Relaxed surfaces of GeAsCuTe (P-3m1)

Miller indices refer to the conventional cell with roughly a = 4.0 Å, c = 14.0 Å. A slab's termination, or an adsorbate's site, needn't be the most stable one. Unless it was free, the lattice is the bulk crystal's, which may come from another functional.

A (0001) slab (2 As, 2 Cu, 2 Ge and 2 Te atoms), relaxed in r2SCAN+rVV10:
8
Lattice="3.8711 0 0 -1.9356 3.3525 0 0 0 25.8211" pbc="T T F"
Te 0 2.235 7.076
Cu 1.936 1.117 8.237
As 1.936 1.117 10.598
Ge 0 0 11.679
Ge 0 0 14.142
As 0 2.235 15.223
Cu 0 2.235 17.584
Te 1.936 1.117 18.745

A (0001) slab with CO2H added as an adsorbate (6 As, 1 C, 6 Cu, 6 Ge, 1 H, 2 O and 6 Te atoms), relaxed in r2SCAN+rVV10 with the first 18 atoms held:
28
Lattice="0 6.705 0 -5.8067 3.3525 0 0 0 25.8211" pbc="T T F"
Te -3.871 2.235 5.826
Te 0 2.235 5.826
Te -1.936 5.587 5.826
Cu -1.936 1.117 6.987
Cu -3.871 4.47 6.987
Cu 0 4.47 6.987
As -1.936 1.117 9.348
As -3.871 4.47 9.348
As 0 4.47 9.348
Ge 0 0 10.429
Ge -1.936 3.352 10.429
Ge -3.871 6.705 10.429
Ge 0 0 12.892
Ge -1.936 3.352 12.892
Ge -3.871 6.705 12.892
As -3.871 2.235 13.973
As 0 2.235 13.973
As -1.936 5.587 13.973
Cu -4.019 2.341 16.323
Cu -2.017 5.408 16.326
Cu -5.628 5.647 16.332
Te -1.932 1.118 17.014
Te -0.03 4.481 17.547
Te -3.885 4.446 17.664
H -0.759 2.494 19.278
C -2.042 7.777 19.264
O -2.777 7.007 19.786
O -1.27 1.936 19.894

A (0001) slab with CO2H added as an adsorbate (6 As, 1 C, 6 Cu, 6 Ge, 1 H, 2 O and 6 Te atoms), relaxed in r2SCAN+rVV10 with the first 18 atoms held:
28
Lattice="0 6.705 0 -5.8067 3.3525 0 0 0 25.8211" pbc="T T F"
Te -3.871 2.235 5.826
Te 0 2.235 5.826
Te -1.936 5.587 5.826
Cu -1.936 1.117 6.987
Cu -3.871 4.47 6.987
Cu 0 4.47 6.987
As -1.936 1.117 9.348
As -3.871 4.47 9.348
As 0 4.47 9.348
Ge 0 0 10.429
Ge -1.936 3.352 10.429
Ge -3.871 6.705 10.429
Ge 0 0 12.892
Ge -1.936 3.352 12.892
Ge -3.871 6.705 12.892
As -3.871 2.235 13.973
As 0 2.235 13.973
As -1.936 5.587 13.973
Cu -0.113 2.403 16.325
Cu -1.816 5.756 16.327
Cu -3.865 8.768 16.325
Te -3.869 4.477 16.958
Te -1.896 1.197 17.604
Te -0.032 4.55 17.602
O -3.881 3.997 18.967
O -3.86 6.169 19.588
C -3.878 4.989 19.838
H -3.895 4.581 20.861

A (0001) slab (6 As, 6 Cu, 6 Ge and 6 Te atoms), relaxed in r2SCAN+rVV10 with the first 18 atoms held:
24
Lattice="0 6.705 0 -5.8067 3.3525 0 0 0 25.8211" pbc="T T F"
Te -3.871 2.235 5.826
Te 0 2.235 5.826
Te -1.936 5.587 5.826
Cu -1.936 1.117 6.987
Cu -3.871 4.47 6.987
Cu 0 4.47 6.987
As -1.936 1.117 9.348
As -3.871 4.47 9.348
As 0 4.47 9.348
Ge 0 0 10.429
Ge -1.936 3.352 10.429
Ge -3.871 6.705 10.429
Ge 0 0 12.892
Ge -1.936 3.352 12.892
Ge -3.871 6.705 12.892
As -3.871 2.235 13.973
As 0 2.235 13.973
As -1.936 5.587 13.973
Cu -5.803 5.587 16.331
Cu -1.939 5.588 16.332
Cu -3.871 8.92 16.331
Te -1.929 1.114 17.476
Te -3.871 4.454 17.464
Te -0.006 4.467 17.474
